Relaxed structures: Fm-3m Cu(110) on F-43m InAs(110)

3 cells of Cu(110) on 1 of InAs(110), with [1-1-2] along [1-10]; the film is strained by −1.5% and −1.5% in the plane and +1.5% along its normal. The learned potential PET-MAD placed the film on the substrate, for up to three pairs of terminations. DFT then relaxed up to 6 Å on each side of the interface, with the rest of the substrate held and the rest of the film rigid, and the same atoms of each slab alone.

The slab of F-43m InAs(110) alone (11 As and 11 In atoms), relaxed in r2SCAN+rVV10:
22
Lattice="4.3047 0 0 0 6.0877 0 0 0 35.84" pbc="T T F"
As 2.158 1.722 6.914
In 0.003 0.433 7.646
In 2.162 3.034 9.226
As 0.009 4.554 9.348
As 2.156 1.553 11.441
In 0.003 0.021 11.5
In 2.152 3.044 13.617
As 0 4.566 13.617
In 0 0 15.77
As 2.152 1.522 15.77
In 2.152 3.044 17.922
As 0 4.566 17.922
In 0 0 20.074
As 2.152 1.522 20.074
In 2.152 3.044 22.227
As 0 4.566 22.227
In 4.3 0.024 24.347
As 2.147 1.556 24.408
As 4.295 4.563 26.5
In 2.142 3.036 26.63
In 4.291 0.45 28.201
As 2.139 1.729 28.941

The strained slab of Fm-3m Cu(110) alone (30 Cu atoms), relaxed in r2SCAN+rVV10:
30
Lattice="4.3047 0 0 0 6.0877 0 0 0 25.6" pbc="T T F"
Cu 3.975 1.765 7.146
Cu 1.105 3.795 7.147
Cu 2.542 5.823 7.147
Cu 1.823 1.765 8.311
Cu 3.257 3.794 8.313
Cu 0.389 5.824 8.312
Cu 3.975 1.764 9.635
Cu 1.105 3.793 9.635
Cu 2.541 5.823 9.635
Cu 1.823 1.764 10.892
Cu 3.257 3.793 10.893
Cu 0.388 5.822 10.892
Cu 3.975 1.763 12.165
Cu 1.105 3.793 12.166
Cu 2.54 5.822 12.166
Cu 1.822 1.763 13.433
Cu 3.257 3.792 13.433
Cu 0.387 5.821 13.433
Cu 3.974 1.763 14.688
Cu 1.105 3.792 14.688
Cu 2.539 5.821 14.688
Cu 1.824 1.766 15.944
Cu 3.259 3.795 15.944
Cu 0.389 5.824 15.944
Cu 3.974 1.764 17.245
Cu 1.105 3.793 17.245
Cu 2.539 5.822 17.245
Cu 1.821 1.763 18.413
Cu 3.256 3.792 18.413
Cu 0.386 5.821 18.413
